Relaxed structures: Fd-3m YPt2(110) on Im-3m K(110)

1 cell of YPt2(110) on 2 of K(110), with [1-10] along [001]; the film is strained by −1.7% and −1.7% in the plane and +1.7% along its normal. The learned potential PET-MAD placed the film on the substrate, for up to three pairs of terminations. DFT then relaxed up to 6 Å on each side of the interface, with the rest of the substrate held and the rest of the film rigid, and the same atoms of each slab alone.

The interface (8 K, 20 Pt and 10 Y atoms), relaxed in r2SCAN+rVV10:
38
Lattice="3.0623 4.3307 0 -6.1246 4.3307 0 0 0 40.32" pbc="T T F"
K -3.061 2.164 7.389
K -4.592 6.495 7.389
K 0 0 11.133
K -1.531 4.331 11.133
K -3.018 2.169 14.82
K -4.572 6.513 14.992
K -1.833 4.638 18.471
K -0.432 0.41 18.933
Pt -2.788 2.09 20.813
Pt -3.74 6.015 20.828
Pt -0.175 1.877 21.982
Y -4.868 3.565 21.98
Pt 1.324 4.059 21.982
Y -1.618 4.514 22.049
Pt -2.379 1.845 23.47
Pt -4.089 6.305 23.472
Y -0.161 0.247 24.795
Y -0.196 3.52 24.833
Pt -3.309 4.048 24.751
Pt -1.701 6.159 24.756
Pt -2.468 1.915 26.163
Pt -3.998 6.237 26.164
Pt -0.171 1.908 27.535
Y -4.78 3.546 27.533
Pt 1.358 4.075 27.528
Y -1.685 4.605 27.534
Pt -2.458 1.903 28.916
Pt -4.004 6.249 28.911
Y -0.148 0.27 30.15
Y -0.191 3.548 30.151
Pt -3.243 4.074 30.225
Pt -1.7 6.231 30.228
Pt -2.715 2.091 31.949
Pt -3.76 6.075 31.934
Pt -0.172 1.911 32.571
Pt 1.357 4.079 32.569
Y -4.898 3.634 32.95
Y -1.571 4.53 32.95

The strained slab of Fd-3m YPt2(110) alone (20 Pt and 10 Y atoms), relaxed in r2SCAN+rVV10:
30
Lattice="3.0623 4.3307 0 -6.1246 4.3307 0 0 0 25.6" pbc="T T F"
Pt -2.793 2.094 6.759
Pt -3.727 6.002 6.759
Y -4.9 3.586 7.815
Y -1.619 4.513 7.818
Pt -0.18 1.879 7.945
Pt 1.324 4.063 7.944
Pt -2.407 1.862 9.363
Pt -4.072 6.291 9.363
Y -0.174 0.248 10.696
Y -0.214 3.525 10.696
Pt -3.331 4.043 10.652
Pt -1.71 6.144 10.657
Pt -2.475 1.914 12.047
Pt -4.005 6.236 12.048
Pt -0.178 1.907 13.419
Y -4.787 3.545 13.417
Pt 1.351 4.074 13.412
Y -1.692 4.604 13.418
Pt -2.466 1.902 14.8
Pt -4.011 6.248 14.795
Y -0.155 0.269 16.034
Y -0.199 3.547 16.035
Pt -3.25 4.072 16.109
Pt -1.708 6.23 16.112
Pt -2.722 2.09 17.833
Pt -3.767 6.074 17.818
Pt -0.179 1.91 18.455
Pt 1.35 4.078 18.453
Y -4.906 3.633 18.834
Y -1.578 4.529 18.834

The interface (8 K, 20 Pt and 10 Y atoms), relaxed in r2SCAN+rVV10:
38
Lattice="3.0623 4.3307 0 -6.1246 4.3307 0 0 0 40.32" pbc="T T F"
K -3.061 2.164 6.665
K -4.592 6.495 6.665
K 0 0 10.409
K -1.531 4.331 10.409
K -4.324 6.305 13.95
K 0.259 6.308 14.491
K -5.851 4.149 17.605
K -1.323 4.184 18.915
Pt 2.247 4.89 20.477
Y 1.137 2.429 21.4
Y -1.739 7.71 21.66
Pt -1.796 2.881 21.88
Pt -0.262 5.029 21.887
Pt -2.812 5.223 22.524
Pt -0.953 0.675 23.102
Y -0.114 3.304 24.419
Pt -4.719 4.908 24.386
Y -0.187 6.603 24.429
Pt -3.247 7.103 24.381
Pt -2.388 4.937 25.674
Pt 2.194 4.939 25.772
Y 1.388 2.261 27.12
Pt -1.661 2.79 27.114
Pt -0.128 4.954 27.121
Y -1.641 7.65 27.12
Pt -0.86 0.609 28.412
Pt -2.375 4.918 28.561
Y -0.123 3.327 29.788
Pt -4.714 4.94 29.811
Y -0.186 6.617 29.831
Pt -3.201 7.113 29.8
Pt 2.132 4.982 31.079
Pt -2.719 5.172 31.582
Pt -1.722 2.849 32.318
Pt -0.198 4.988 32.325
Y 1.217 2.381 32.721
Y -1.587 7.612 32.717
Pt 2.429 4.774 33.679

The strained slab of Fd-3m YPt2(110) alone (20 Pt and 10 Y atoms), relaxed in r2SCAN+rVV10:
30
Lattice="3.0623 4.3307 0 -6.1246 4.3307 0 0 0 26.88" pbc="T T F"
Pt 2.32 4.834 6.889
Y 1.141 2.422 7.881
Y -1.694 7.674 7.918
Pt -1.801 2.892 8.239
Pt -0.275 5.033 8.248
Pt -2.801 5.212 8.928
Pt -0.991 0.703 9.477
Pt -4.756 4.886 10.735
Pt -3.324 7.111 10.73
Y -0.179 3.339 10.804
Y -0.238 6.624 10.767
Pt -2.434 4.965 12.045
Pt 2.157 4.961 12.127
Y 1.351 2.278 13.478
Pt -1.698 2.807 13.473
Pt -0.165 4.971 13.48
Y -1.679 7.668 13.479
Pt 2.164 4.957 14.77
Pt -2.413 4.935 14.919
Y -0.161 3.344 16.146
Pt -4.752 4.957 16.17
Y -0.224 6.634 16.189
Pt -3.239 7.13 16.159
Pt 2.094 5 17.438
Pt -2.757 5.19 17.94
Pt -1.759 2.866 18.677
Pt -0.235 5.006 18.683
Y 1.18 2.398 19.079
Y -1.625 7.629 19.076
Pt 2.391 4.792 20.037

The interface (8 K, 20 Pt and 10 Y atoms), relaxed in r2SCAN+rVV10:
38
Lattice="3.0623 4.3307 0 -6.1246 4.3307 0 0 0 40.32" pbc="T T F"
K -3.061 2.164 7.318
K -4.592 6.495 7.318
K 0 0 11.062
K -1.531 4.331 11.062
K -3.121 2.234 14.801
K 1.409 2.28 14.79
K -5.955 4.273 18.442
K -1.933 4.676 18.44
Y -2.524 1.858 21.042
Y 0.764 2.78 21.038
Pt -3.949 4.493 21.203
Pt -2.403 6.648 21.202
Pt -0.319 0.281 22.021
Pt -1.457 4.336 22.015
Pt -0.724 2.367 23.67
Y -3.92 2.899 23.741
Pt 0.638 4.652 23.673
Y -3.919 6.147 23.74
Pt -0.101 0.134 24.963
Pt -1.677 4.492 24.963
Y -2.43 1.791 26.36
Y 0.665 2.85 26.36
Pt -3.946 4.484 26.362
Pt -2.417 6.65 26.355
Pt -0.117 0.151 27.734
Pt -1.65 4.491 27.733
Pt -0.887 2.32 29.088
Y -3.917 2.842 29.096
Pt 0.649 4.482 29.1
Y -3.971 6.129 29.097
Pt -0.08 0.136 30.398
Pt -1.686 4.506 30.395
Pt -3.943 4.474 31.783
Pt -2.425 6.65 31.773
Y -2.533 1.856 32.034
Y 0.763 2.773 32.04
Pt -0.397 0.348 33.017
Pt -1.377 4.292 33.013

The strained slab of Fd-3m YPt2(110) alone (20 Pt and 10 Y atoms), relaxed in r2SCAN+rVV10:
30
Lattice="3.0623 4.3307 0 -6.1246 4.3307 0 0 0 25.6" pbc="T T F"
Y -2.544 1.886 6.814
Y 0.781 2.782 6.817
Pt -3.936 4.476 7.081
Pt -2.436 6.663 7.08
Pt -0.32 0.335 7.821
Pt -1.421 4.365 7.83
Pt -1.163 2.245 9.471
Pt 0.668 4.199 9.473
Y -3.977 6.039 9.557
Y -0.942 7.141 9.556
Pt -0.102 0.176 10.789
Pt -1.638 4.506 10.79
Y -2.425 1.8 12.182
Y 0.67 2.859 12.183
Pt -3.94 4.493 12.184
Pt -2.411 6.66 12.177
Pt -0.111 0.161 13.556
Pt -1.644 4.5 13.555
Pt -0.882 2.329 14.911
Y -3.912 2.851 14.919
Pt 0.654 4.491 14.922
Y -3.966 6.138 14.92
Pt -0.075 0.145 16.22
Pt -1.68 4.516 16.217
Pt -3.937 4.483 17.605
Pt -2.419 6.659 17.595
Y -2.528 1.866 17.857
Y 0.769 2.783 17.863
Pt -0.391 0.358 18.84
Pt -1.372 4.301 18.836
